Relaxed structures from a DFT study of these cases:
- pyridine adsorbed on a disordered RuO2 layer on Ru(0001), with 3.8 OH per nm² (a model of ruthenium's native oxide)
- the reaction pyridine → C5H4N* + H* (by C-H scission) on a disordered RuO2 layer on Ru(0001), with 3.8 OH per nm² (a model of ruthenium's native oxide)
- the reaction pyridine → C5H5N* (in which its C bonds to the surface's O) on a disordered RuO2 layer on Ru(0001), with 3.8 OH per nm² (a model of ruthenium's native oxide)

They can include metastable forms and reference structures, such as a clean host or a free molecule. Learned potentials proposed many of the starting structures, and made any amorphous part.

A slab (C5H11NO35Ru91, net moment 4.1 μB), relaxed in r2SCAN+rVV10 with the first 25 atoms held:
143
Lattice="13.485 0 0 -6.7425 11.6784 0 0 0 30" pbc="T T F"
Ru 1.348 0.779 6
Ru 4.045 0.779 6
Ru 6.742 0.779 6
Ru 9.44 0.779 6
Ru 12.136 0.779 6
Ru 0 3.114 6
Ru 2.697 3.114 6
Ru 5.394 3.114 6
Ru 8.091 3.114 6
Ru 10.788 3.114 6
Ru -1.348 5.45 6
Ru 1.348 5.45 6
Ru 4.045 5.45 6
Ru 6.742 5.45 6
Ru 9.44 5.45 6
Ru -2.697 7.786 6
Ru 0 7.786 6
Ru 2.697 7.786 6
Ru 5.394 7.786 6
Ru 8.091 7.786 6
Ru -4.045 10.121 6
Ru -1.348 10.121 6
Ru 1.348 10.121 6
Ru 4.045 10.121 6
Ru 6.742 10.121 6
Ru 5.387 1.562 8.026
Ru 1.343 3.896 8.034
Ru 9.422 3.874 8.025
Ru -2.677 6.222 8.024
Ru -0.023 6.239 8.037
Ru 2.724 6.236 8.048
Ru 8.084 6.243 8.033
Ru -4.042 8.547 8.041
Ru -1.351 8.567 8.045
Ru 1.35 8.567 8.036
Ru 6.745 8.557 8.016
Ru -5.373 10.918 8.033
Ru -2.706 10.893 8.036
Ru 0.011 1.539 8.072
Ru 10.778 1.538 8.074
Ru 2.67 1.568 8.077
Ru 8.101 1.553 8.081
Ru -1.357 3.894 8.061
Ru 4.043 3.899 8.057
Ru 6.751 3.87 8.052
Ru 5.397 6.22 8.055
Ru 4.071 8.596 8.067
Ru -0.003 10.894 8.059
Ru 2.711 10.883 8.095
Ru 5.39 10.916 8.067
Ru 9.437 5.416 10.024
Ru 1.339 5.526 10.028
Ru 6.822 10.245 10.045
Ru 6.678 0.747 10.103
Ru 4.043 0.872 10.11
Ru 5.396 3.086 10.114
Ru 10.738 3.086 10.06
Ru -0.029 3.184 10.083
Ru 6.761 5.405 10.08
Ru 4.088 5.467 10.147
Ru -2.697 7.726 10.088
Ru 5.419 7.709 10.14
Ru -0.024 7.796 10.109
Ru 2.769 7.792 10.097
Ru 8.156 7.782 10.123
Ru 1.246 10.026 10.141
Ru -3.983 10.058 10.105
Ru -1.305 10.127 10.144
Ru 1.308 0.832 10.239
Ru 12.171 0.816 10.172
Ru 9.438 0.855 10.226
Ru 8.11 3.027 10.192
Ru 2.619 3.173 10.156
Ru -1.311 5.439 10.196
Ru 4.245 10.068 10.277
O 2.597 10.75 11.391
O -0.646 4.22 11.808
O -2.761 9.839 11.833
O 9.033 2.134 11.918
O 9.513 5.042 11.93
O 6.541 0.538 12.015
O 4.017 1.323 11.988
O 6.706 5.097 12.047
O 1.155 6.062 11.987
O 2.27 3.455 12.109
O 5.614 7.49 12.072
O 8.427 7.644 12.144
O 2.959 7.925 12.079
O 11.962 1.182 12.192
Ru 6.811 8.972 12.241
O 5.095 10.031 12.227
O 1.337 1.053 12.258
Ru 6.561 11.412 12.34
Ru -3.891 11.515 12.344
Ru 4.154 3.262 12.377
O 4.102 5.302 12.37
Ru -3.034 7.987 12.635
Ru 7.064 2.325 12.657
Ru -2.173 5.455 12.732
Ru -0.315 7.468 12.672
Ru 1.67 9.338 12.652
Ru -0.837 10.384 12.752
O -5.381 10.277 12.885
Ru 8.151 5.812 13.122
Ru 0.849 4.527 13.16
Ru 2.61 6.423 13.258
Ru 5.706 6.073 13.447
O 5.451 2.693 13.571
O -1.47 8.663 13.601
O 7.991 3.887 13.676
O 11.062 3.825 13.781
O -0.548 5.822 13.793
O -3.467 6.471 13.802
O 1.249 7.82 13.823
O 0.743 10.531 13.769
Ru 12.071 2.086 13.878
O -2.421 11.256 13.856
Ru 9.46 2.695 14.046
H 4.607 0.478 14.084
H 7.931 0.485 14.118
O 0.156 2.976 14.063
O 12.996 0.276 14.341
O 7.839 1.453 14.297
O 7.179 6.915 14.35
O 4.195 7.021 14.453
O 2.254 4.884 14.611
H 5.696 3.964 14.705
H 5.562 11.42 14.756
O 5.54 4.894 14.95
O 10.742 1.505 14.957
H 4.154 6.516 15.28
H 1.799 5.202 15.403
H 9.791 5.292 15.472
N 9.264 3.353 15.969
C 9.432 4.65 16.264
H 8.73 1.47 16.609
C 8.845 2.499 16.915
C 9.16 5.141 17.53
H 9.296 6.197 17.72
C 8.564 2.927 18.198
C 8.716 4.271 18.512
H 8.221 2.209 18.93
H 8.49 4.632 19.507

A slab (C5H11NO35Ru91, net moment 1 μB), relaxed in r2SCAN+rVV10 with the first 25 atoms held:
143
Lattice="13.485 0 0 -6.7425 11.6784 0 0 0 30" pbc="T T F"
Ru 1.348 0.779 6
Ru 4.045 0.779 6
Ru 6.742 0.779 6
Ru 9.44 0.779 6
Ru 12.136 0.779 6
Ru 0 3.114 6
Ru 2.697 3.114 6
Ru 5.394 3.114 6
Ru 8.091 3.114 6
Ru 10.788 3.114 6
Ru -1.348 5.45 6
Ru 1.348 5.45 6
Ru 4.045 5.45 6
Ru 6.742 5.45 6
Ru 9.44 5.45 6
Ru -2.697 7.786 6
Ru 0 7.786 6
Ru 2.697 7.786 6
Ru 5.394 7.786 6
Ru 8.091 7.786 6
Ru -4.045 10.121 6
Ru -1.348 10.121 6
Ru 1.348 10.121 6
Ru 4.045 10.121 6
Ru 6.742 10.121 6
Ru 2.673 1.57 8.048
Ru 5.389 1.566 8.038
Ru 1.337 3.894 8.018
Ru 4.034 3.894 8.042
Ru 9.432 3.881 8.019
Ru -2.684 6.231 8.029
Ru -0.021 6.245 8.031
Ru 1.353 8.563 8.028
Ru 6.745 8.56 8.02
Ru -5.376 10.901 8.04
Ru -2.694 10.906 8.042
Ru 0.003 10.902 8.045
Ru 0.002 1.536 8.068
Ru 8.099 1.549 8.062
Ru 10.786 1.539 8.071
Ru -1.362 3.894 8.052
Ru 6.746 3.885 8.058
Ru 2.73 6.235 8.051
Ru 5.407 6.203 8.072
Ru 8.073 6.239 8.061
Ru -4.045 8.557 8.079
Ru -1.357 8.565 8.052
Ru 4.071 8.585 8.072
Ru 2.721 10.891 8.093
Ru 5.399 10.908 8.082
Ru 9.432 5.42 10.044
Ru 1.341 5.513 10.019
Ru 1.341 0.777 10.128
Ru 4.014 0.843 10.088
Ru 6.685 0.754 10.106
Ru 2.591 3.149 10.134
Ru 5.393 3.084 10.115
Ru 8.09 3.053 10.112
Ru 10.747 3.089 10.053
Ru -0.036 3.184 10.064
Ru 6.764 5.356 10.147
Ru -2.672 7.731 10.131
Ru 5.415 7.682 10.147
Ru -0.011 7.808 10.106
Ru 2.775 7.777 10.108
Ru 8.148 7.769 10.147
Ru 1.265 10.031 10.121
Ru -3.949 10.114 10.141
Ru -1.281 10.147 10.101
Ru 6.819 10.221 10.09
Ru 12.169 0.812 10.194
Ru 9.432 0.851 10.195
Ru -1.304 5.43 10.152
Ru 4.089 5.427 10.154
Ru 4.237 10.037 10.282
O 2.613 10.764 11.371
O -0.626 4.227 11.751
O 8.852 2.169 11.94
O 6.578 0.524 12.016
O 3.893 1.186 12.023
O 9.432 5.096 11.959
O 1.169 6.042 11.978
O 5.633 7.329 12.049
O -2.994 10.014 11.951
O 1.237 0.806 12.146
O 2.197 3.393 12.107
O 3.008 7.866 12.076
O 11.827 1.082 12.202
O 8.343 7.622 12.155
O 4.97 9.891 12.242
Ru 4.074 3.163 12.331
O 6.84 4.747 12.297
Ru 6.731 8.873 12.26
Ru 6.822 2.428 12.446
O 4.119 5.199 12.407
Ru 6.402 11.291 12.423
Ru -0.293 7.48 12.631
Ru -3.17 8.116 12.644
Ru 1.721 9.3 12.604
Ru -2.223 5.5 12.684
Ru -0.828 10.373 12.711
Ru -3.983 11.514 12.84
Ru 0.795 4.52 13.14
O -5.594 10.172 13.087
O 10.947 3.694 13.322
Ru 8.181 5.831 13.272
Ru 2.626 6.381 13.251
Ru 5.725 5.919 13.494
O -1.51 8.657 13.51
O 5.293 2.636 13.559
O -0.593 5.822 13.743
O 0.76 10.486 13.693
Ru 11.989 2.085 13.812
Ru 9.264 2.776 13.767
O -3.443 6.559 13.784
O 1.274 7.779 13.779
O 0.063 2.984 14.028
O -2.181 11.235 13.962
H 4.862 0.469 14.112
H 7.74 0.724 14.08
O 7.62 1.686 14.219
H 2.681 2.551 14.347
O 12.758 0.265 14.426
O 8.376 4.264 14.366
O 4.222 6.91 14.448
O 7.06 6.988 14.354
N 2.269 0.562 14.721
O 2.14 4.926 14.666
H 5.286 11.436 14.805
O 10.482 1.92 14.9
H 6.306 4.09 15.009
O 5.588 4.743 14.992
C 2.433 1.83 15.11
H 4.161 6.472 15.311
H -4.927 10.301 15.271
H 1.628 5.353 15.366
C -4.796 11.309 15.637
C 2.3 2.217 16.432
H 2.467 3.254 16.683
C -4.956 11.627 16.97
C 1.971 1.263 17.38
H -5.215 10.844 17.669
H 1.865 1.535 18.423

A slab (C5H11NO35Ru91, net moment 6 μB), relaxed in r2SCAN+rVV10 with the first 25 atoms held:
143
Lattice="13.485 0 0 -6.7425 11.6784 0 0 0 30" pbc="T T F"
Ru 1.348 0.779 6
Ru 4.045 0.779 6
Ru 6.742 0.779 6
Ru 9.44 0.779 6
Ru 12.136 0.779 6
Ru 0 3.114 6
Ru 2.697 3.114 6
Ru 5.394 3.114 6
Ru 8.091 3.114 6
Ru 10.788 3.114 6
Ru -1.348 5.45 6
Ru 1.348 5.45 6
Ru 4.045 5.45 6
Ru 6.742 5.45 6
Ru 9.44 5.45 6
Ru -2.697 7.786 6
Ru 0 7.786 6
Ru 2.697 7.786 6
Ru 5.394 7.786 6
Ru 8.091 7.786 6
Ru -4.045 10.121 6
Ru -1.348 10.121 6
Ru 1.348 10.121 6
Ru 4.045 10.121 6
Ru 6.742 10.121 6
Ru 5.387 1.562 8.028
Ru 1.337 3.9 8.026
Ru 4.038 3.903 8.039
Ru 6.737 3.889 8.038
Ru 9.432 3.887 8.022
Ru -2.678 6.22 8.031
Ru -0.023 6.242 8.044
Ru 2.727 6.235 8.05
Ru -4.04 8.545 8.037
Ru -1.342 8.569 8.047
Ru 1.353 8.566 8.034
Ru 6.746 8.557 8.017
Ru -5.372 10.919 8.036
Ru -2.702 10.889 8.038
Ru 0.01 1.537 8.082
Ru 8.1 1.549 8.064
Ru 10.784 1.535 8.079
Ru 2.667 1.56 8.071
Ru -1.357 3.9 8.061
Ru 5.411 6.215 8.071
Ru 8.081 6.235 8.06
Ru 4.075 8.595 8.065
Ru -0.001 10.893 8.058
Ru 2.716 10.883 8.091
Ru 5.391 10.916 8.059
Ru 1.349 5.524 10.033
Ru 6.824 10.253 10.049
Ru 6.682 0.752 10.108
Ru 4.041 0.869 10.107
Ru 5.374 3.094 10.098
Ru 8.116 3.054 10.112
Ru 10.739 3.091 10.061
Ru -0.027 3.187 10.079
Ru 2.619 3.168 10.115
Ru 6.78 5.36 10.141
Ru 9.441 5.417 10.061
Ru -2.685 7.737 10.08
Ru 5.439 7.713 10.136
Ru -0.011 7.798 10.119
Ru 2.776 7.796 10.09
Ru 8.174 7.783 10.123
Ru 1.251 10.028 10.145
Ru -3.989 10.064 10.101
Ru 12.171 0.838 10.205
Ru 9.421 0.859 10.213
Ru -1.303 5.449 10.224
Ru 4.103 5.46 10.153
Ru -1.302 10.126 10.157
Ru 1.313 0.83 10.259
Ru 4.25 10.068 10.281
O 2.6 10.764 11.391
O 8.854 2.221 11.798
O -0.672 4.233 11.788
O -2.711 9.858 11.823
O 6.587 0.58 12.034
O 4.018 1.314 11.985
O 9.511 5.074 12.003
O 1.213 6.037 12.004
O 5.701 7.426 12.038
O 2.287 3.474 12.092
O 8.488 7.671 12.116
O 2.985 7.97 12.057
O 12.027 1.196 12.166
Ru 6.852 8.947 12.237
O 5.115 10.008 12.222
O 1.349 1.055 12.282
O 6.884 4.847 12.265
Ru 6.559 11.418 12.34
Ru -3.891 11.505 12.338
Ru 4.161 3.267 12.351
O 4.18 5.298 12.386
Ru 6.881 2.468 12.455
Ru -2.96 8 12.618
Ru -0.249 7.427 12.667
Ru 1.68 9.372 12.665
Ru -2.161 5.439 12.783
Ru -0.809 10.442 12.782
O -5.383 10.286 12.902
Ru 0.866 4.461 13.131
Ru 2.705 6.466 13.237
Ru 8.234 5.898 13.253
Ru 5.778 6.024 13.466
O 5.374 2.765 13.582
O -1.394 8.677 13.56
O 10.969 3.689 13.709
O -0.503 5.777 13.813
O -3.398 6.548 13.839
O 1.311 7.818 13.812
O 0.755 10.554 13.797
O 0.162 2.965 13.909
O -2.439 11.253 13.872
Ru 9.239 2.844 13.984
H 4.561 0.473 14.135
H 7.794 0.762 14.141
Ru 12.063 2.012 14.06
O 10.326 1.301 14.302
O 7.612 1.719 14.265
O 7.154 7.1 14.295
O 12.833 0.133 14.39
O 4.29 7.029 14.429
O 8.301 4.4 14.464
O 2.322 4.864 14.53
H 5.315 11.252 14.551
H 6.431 4.312 15.049
O 5.651 4.891 14.993
H 4.247 6.595 15.294
H 1.911 5.155 15.353
H -1.093 4.551 15.595
N -1.462 2.563 16.042
C -1.283 3.847 16.396
H 11.613 0.633 16.633
C 11.758 1.646 16.983
C -1.355 4.247 17.719
H -1.217 5.293 17.959
C 11.674 1.981 18.322
C -1.624 3.303 18.699
H 11.459 1.209 19.048
H -1.692 3.593 19.74

A slab (C5H11NO35Ru91, net moment 5.1 μB), relaxed in r2SCAN+rVV10 with the first 25 atoms held:
143
Lattice="13.485 0 0 -6.7425 11.6784 0 0 0 30" pbc="T T F"
Ru 1.348 0.779 6
Ru 4.045 0.779 6
Ru 6.742 0.779 6
Ru 9.44 0.779 6
Ru 12.136 0.779 6
Ru 0 3.114 6
Ru 2.697 3.114 6
Ru 5.394 3.114 6
Ru 8.091 3.114 6
Ru 10.788 3.114 6
Ru -1.348 5.45 6
Ru 1.348 5.45 6
Ru 4.045 5.45 6
Ru 6.742 5.45 6
Ru 9.44 5.45 6
Ru -2.697 7.786 6
Ru 0 7.786 6
Ru 2.697 7.786 6
Ru 5.394 7.786 6
Ru 8.091 7.786 6
Ru -4.045 10.121 6
Ru -1.348 10.121 6
Ru 1.348 10.121 6
Ru 4.045 10.121 6
Ru 6.742 10.121 6
Ru 5.389 1.561 8.031
Ru 1.338 3.901 8.026
Ru 4.036 3.902 8.042
Ru 9.435 3.869 8.029
Ru -2.681 6.228 8.014
Ru -0.014 6.249 8.032
Ru 8.072 6.236 8.046
Ru -4.042 8.545 8.035
Ru -1.342 8.57 8.049
Ru 1.354 8.564 8.039
Ru 6.745 8.551 8.025
Ru -5.365 10.921 8.036
Ru -2.699 10.887 8.038
Ru 0.007 1.539 8.069
Ru 10.776 1.544 8.093
Ru 2.67 1.564 8.07
Ru 8.097 1.55 8.077
Ru -1.365 3.891 8.057
Ru 6.741 3.881 8.053
Ru 2.732 6.239 8.056
Ru 5.409 6.212 8.071
Ru 4.07 8.591 8.069
Ru 0 10.896 8.061
Ru 2.718 10.89 8.109
Ru 5.391 10.911 8.055
Ru 9.434 5.428 10.017
Ru 1.348 5.525 10.029
Ru 6.832 10.244 10.038
Ru 6.674 0.753 10.123
Ru 4.037 0.867 10.096
Ru 5.358 3.094 10.107
Ru 8.116 3.061 10.131
Ru 10.755 3.093 10.102
Ru -0.027 3.189 10.072
Ru 2.615 3.173 10.123
Ru -1.3 5.449 10.145
Ru 6.77 5.357 10.139
Ru -2.686 7.74 10.078
Ru 5.421 7.693 10.147
Ru -0.016 7.797 10.12
Ru 2.78 7.795 10.112
Ru 8.177 7.771 10.118
Ru 1.253 10.026 10.148
Ru -3.982 10.054 10.101
Ru 1.322 0.84 10.221
Ru 9.412 0.849 10.225
Ru 12.173 0.839 10.184
Ru 4.103 5.449 10.155
Ru -1.298 10.122 10.155
Ru 4.251 10.055 10.27
O 2.604 10.759 11.392
O -0.58 4.339 11.724
O -2.701 9.863 11.827
O 8.7 2.212 11.932
O 9.489 5.196 11.923
O 3.991 1.298 11.977
O 1.194 6.076 12.013
O 6.526 0.54 12.057
O 2.251 3.479 12.106
O 5.658 7.39 12.051
O 8.479 7.656 12.113
O 2.998 7.943 12.095
O 12.118 1.113 12.163
O 6.847 4.836 12.238
Ru 6.842 8.887 12.226
O 5.108 9.973 12.192
O 1.335 1.009 12.268
Ru 6.583 11.321 12.297
Ru -3.893 11.488 12.333
Ru 4.123 3.237 12.385
O 4.157 5.263 12.421
Ru 6.784 2.399 12.521
Ru -2.985 8.016 12.641
Ru -2.151 5.518 12.691
Ru -0.275 7.485 12.696
Ru 1.698 9.356 12.674
O 10.942 3.506 12.808
Ru -0.802 10.409 12.803
O -5.373 10.23 12.903
Ru 0.832 4.517 13.142
Ru 8.232 5.858 13.223
Ru 2.661 6.425 13.267
Ru 5.775 5.979 13.479
O -1.433 8.684 13.623
O 5.288 2.69 13.653
Ru 9.459 2.673 13.754
O -0.559 5.807 13.784
O -3.399 6.516 13.825
O 1.303 7.816 13.835
O 0.772 10.533 13.809
Ru 11.838 2.077 13.861
O -0.014 3.035 13.917
O -2.439 11.26 13.883
O 10.239 0.97 13.994
H 4.572 0.487 14.109
H 7.789 0.808 14.227
O 8.452 4.228 14.159
O 7.673 1.775 14.319
O 7.159 7.041 14.307
O 4.266 6.936 14.48
O 2.229 4.87 14.617
H 4.489 10.905 14.69
N 12.829 0.507 14.953
H 6.423 4.17 14.997
O 5.702 4.821 14.993
C 5.498 10.974 15.074
H 1.029 1.649 15.28
H 4.206 6.437 15.31
C 0.601 0.664 15.419
O 10.798 3.011 15.373
H 1.769 5.218 15.393
H 5.656 8.927 15.646
C 6.157 9.887 15.623
C -5.435 11.297 15.985
H 10.624 2.411 16.109
C 7.459 10.043 16.075
H -4.418 11.465 16.314
H 8.007 9.195 16.468

A slab (C5H11NO35Ru91, net moment 1.5 μB), relaxed in r2SCAN+rVV10 with the first 25 atoms held:
143
Lattice="13.485 0 0 -6.7425 11.6784 0 0 0 30" pbc="T T F"
Ru 1.348 0.779 6
Ru 4.045 0.779 6
Ru 6.742 0.779 6
Ru 9.44 0.779 6
Ru 12.136 0.779 6
Ru 0 3.114 6
Ru 2.697 3.114 6
Ru 5.394 3.114 6
Ru 8.091 3.114 6
Ru 10.788 3.114 6
Ru -1.348 5.45 6
Ru 1.348 5.45 6
Ru 4.045 5.45 6
Ru 6.742 5.45 6
Ru 9.44 5.45 6
Ru -2.697 7.786 6
Ru 0 7.786 6
Ru 2.697 7.786 6
Ru 5.394 7.786 6
Ru 8.091 7.786 6
Ru -4.045 10.121 6
Ru -1.348 10.121 6
Ru 1.348 10.121 6
Ru 4.045 10.121 6
Ru 6.742 10.121 6
Ru 5.386 1.562 8.031
Ru 1.34 3.899 8.024
Ru 4.036 3.899 8.04
Ru 9.431 3.879 8.013
Ru -2.679 6.226 8.024
Ru -0.018 6.244 8.031
Ru 2.729 6.235 8.049
Ru -4.046 8.544 8.044
Ru -1.349 8.569 8.049
Ru 1.352 8.567 8.033
Ru 6.743 8.557 8.02
Ru -5.373 10.917 8.038
Ru -2.703 10.89 8.038
Ru 0.005 1.536 8.067
Ru 8.098 1.549 8.067
Ru 10.781 1.544 8.073
Ru 2.667 1.566 8.075
Ru -1.361 3.894 8.055
Ru 6.745 3.882 8.062
Ru 5.409 6.211 8.075
Ru 8.075 6.24 8.055
Ru 4.076 8.59 8.068
Ru -0.002 10.893 8.058
Ru 2.713 10.888 8.1
Ru 5.393 10.915 8.069
Ru 9.435 5.419 10.032
Ru 1.343 5.528 10.024
Ru 6.68 0.752 10.11
Ru 4.035 0.872 10.106
Ru 5.392 3.089 10.109
Ru 8.091 3.058 10.12
Ru 10.74 3.094 10.056
Ru -0.029 3.187 10.069
Ru 2.602 3.169 10.138
Ru 6.773 5.37 10.142
Ru -2.694 7.734 10.092
Ru -0.019 7.797 10.11
Ru 2.771 7.793 10.092
Ru 8.16 7.78 10.14
Ru 1.247 10.026 10.143
Ru -3.987 10.061 10.105
Ru 6.825 10.252 10.059
Ru 1.31 0.836 10.22
Ru 9.433 0.848 10.203
Ru 12.166 0.811 10.186
Ru -1.304 5.433 10.162
Ru 4.102 5.454 10.157
Ru 5.419 7.689 10.162
Ru -1.303 10.127 10.152
Ru 4.251 10.057 10.28
O 2.598 10.765 11.386
O -0.575 4.238 11.773
O -2.74 9.882 11.828
O 9.473 5.062 11.941
O 6.565 0.538 12.03
O 3.996 1.313 11.987
O 8.881 2.145 11.96
O 1.174 6.086 11.988
O 2.244 3.479 12.109
O 5.638 7.416 12.09
O 2.966 7.966 12.064
O 11.893 1.113 12.219
O 6.877 4.904 12.247
O 8.413 7.656 12.17
Ru 6.798 8.944 12.24
O 5.065 9.977 12.221
O 1.293 1.023 12.255
Ru 4.111 3.273 12.343
Ru -3.917 11.511 12.344
O 4.169 5.295 12.394
Ru 6.513 11.368 12.373
Ru 6.865 2.412 12.462
Ru -3.012 8.028 12.625
Ru -2.16 5.465 12.687
Ru -0.292 7.483 12.663
Ru 1.673 9.376 12.668
Ru -0.826 10.421 12.79
O -5.408 10.263 12.904
Ru 0.857 4.547 13.154
Ru 8.282 5.878 13.249
Ru 2.644 6.457 13.235
O 10.99 3.674 13.323
Ru 5.76 6.033 13.447
O 5.366 2.785 13.553
O -1.452 8.685 13.587
Ru 12.07 2.103 13.832
Ru 9.317 2.749 13.777
O -0.559 5.819 13.774
O -3.387 6.496 13.794
O 1.277 7.826 13.816
O 0.741 10.548 13.809
O -2.46 11.265 13.877
H 4.551 0.488 14.114
H 7.749 0.721 14.131
O 0.14 3.015 14.069
O 7.652 1.691 14.242
O 8.344 4.234 14.328
O 12.94 0.304 14.393
O 4.247 7.002 14.432
O 2.251 4.956 14.638
O 7.158 7.009 14.566
H 0.32 0.485 14.785
O 10.552 1.925 14.907
H 6.801 4.208 14.883
O 5.972 4.726 15.127
H 4.065 6.619 15.298
H 1.749 5.321 15.379
C 7.193 6.741 15.976
C 6.32 5.495 16.308
N 8.576 6.74 16.353
H 6.738 7.612 16.464
H 5.359 5.844 16.694
C 8.991 5.862 17.177
C 6.943 4.574 17.3
H 10.048 5.901 17.44
H 6.359 3.71 17.597
C 8.19 4.775 17.731
H 8.659 4.089 18.426

A slab (H6O35Ru91, net moment 3.7 μB), relaxed in r2SCAN+rVV10 with the first 25 atoms held:
132
Lattice="13.485 0 0 -6.7425 11.6784 0 0 0 30" pbc="T T F"
Ru 1.348 0.779 6
Ru 4.045 0.779 6
Ru 6.742 0.779 6
Ru 9.44 0.779 6
Ru 12.136 0.779 6
Ru 0 3.114 6
Ru 2.697 3.114 6
Ru 5.394 3.114 6
Ru 8.091 3.114 6
Ru 10.788 3.114 6
Ru -1.348 5.45 6
Ru 1.348 5.45 6
Ru 4.045 5.45 6
Ru 6.742 5.45 6
Ru 9.44 5.45 6
Ru -2.697 7.786 6
Ru 0 7.786 6
Ru 2.697 7.786 6
Ru 5.394 7.786 6
Ru 8.091 7.786 6
Ru -4.045 10.121 6
Ru -1.348 10.121 6
Ru 1.348 10.121 6
Ru 4.045 10.121 6
Ru 6.742 10.121 6
Ru 5.386 1.56 8.03
Ru 1.338 3.899 8.025
Ru 4.035 3.902 8.041
Ru 9.432 3.879 8.013
Ru -2.68 6.225 8.023
Ru -0.018 6.245 8.034
Ru -4.042 8.545 8.04
Ru 1.354 8.568 8.035
Ru 6.744 8.559 8.016
Ru -5.374 10.916 8.038
Ru -2.701 10.889 8.039
Ru 0.006 1.537 8.068
Ru 8.098 1.547 8.067
Ru 10.782 1.544 8.073
Ru 2.666 1.565 8.073
Ru -1.36 3.895 8.058
Ru 6.745 3.882 8.062
Ru 2.73 6.236 8.053
Ru 5.411 6.208 8.074
Ru 8.074 6.237 8.054
Ru -1.345 8.569 8.05
Ru 4.073 8.59 8.067
Ru -0.001 10.893 8.059
Ru 2.714 10.888 8.103
Ru 5.392 10.914 8.068
Ru 9.439 5.418 10.034
Ru 1.346 5.528 10.028
Ru 6.683 0.755 10.113
Ru 4.033 0.872 10.101
Ru 5.384 3.088 10.107
Ru 8.095 3.059 10.114
Ru 10.742 3.093 10.057
Ru -0.031 3.189 10.074
Ru 2.603 3.169 10.135
Ru 6.774 5.36 10.147
Ru -2.687 7.739 10.089
Ru 5.43 7.697 10.143
Ru -0.014 7.798 10.113
Ru 2.775 7.793 10.1
Ru 8.167 7.781 10.125
Ru 1.25 10.029 10.148
Ru -3.993 10.065 10.104
Ru 6.823 10.254 10.062
Ru 1.309 0.831 10.223
Ru 12.165 0.811 10.182
Ru 9.433 0.85 10.201
Ru -1.301 5.439 10.169
Ru 4.102 5.455 10.159
Ru -1.3 10.126 10.158
Ru 4.256 10.051 10.284
O 2.609 10.768 11.386
O -0.588 4.271 11.767
O -2.71 9.896 11.818
O 6.572 0.577 12.038
O 3.988 1.311 11.978
O 8.876 2.186 11.952
O 9.502 5.116 11.952
O 1.193 6.089 11.996
O 5.697 7.391 12.044
O 2.242 3.472 12.103
O 8.458 7.662 12.121
O 2.988 7.963 12.072
O 11.892 1.108 12.204
Ru 6.823 8.926 12.243
O 5.081 9.961 12.234
O 1.295 1.02 12.258
Ru 4.113 3.272 12.344
O 6.883 4.803 12.284
Ru -3.917 11.507 12.344
O 4.158 5.29 12.4
Ru 6.525 11.361 12.378
Ru 6.852 2.475 12.459
Ru -2.99 8.048 12.627
Ru -2.154 5.508 12.707
Ru -0.27 7.492 12.67
Ru 1.689 9.374 12.667
Ru -0.802 10.451 12.791
O -5.399 10.26 12.908
Ru 0.86 4.552 13.151
O 10.997 3.681 13.303
Ru 8.25 5.874 13.252
Ru 2.668 6.452 13.251
Ru 5.791 5.989 13.484
O 5.333 2.75 13.559
O -1.424 8.707 13.584
Ru 12.063 2.097 13.814
Ru 9.312 2.794 13.772
O -0.541 5.834 13.781
O -3.389 6.549 13.812
O 1.301 7.831 13.819
O 0.767 10.564 13.799
O -2.452 11.255 13.864
O 0.114 3.023 14.033
H 7.739 0.78 14.126
H 4.531 0.469 14.16
O 7.645 1.749 14.231
O 8.432 4.298 14.338
O 7.136 7.06 14.314
O 12.902 0.299 14.383
O 4.281 6.99 14.423
O 2.274 4.914 14.597
H 5.494 11.43 14.819
O 10.541 1.925 14.885
H 6.391 4.18 15.02
O 5.669 4.828 14.986
H 4.225 6.596 15.306
H 1.847 5.232 15.404
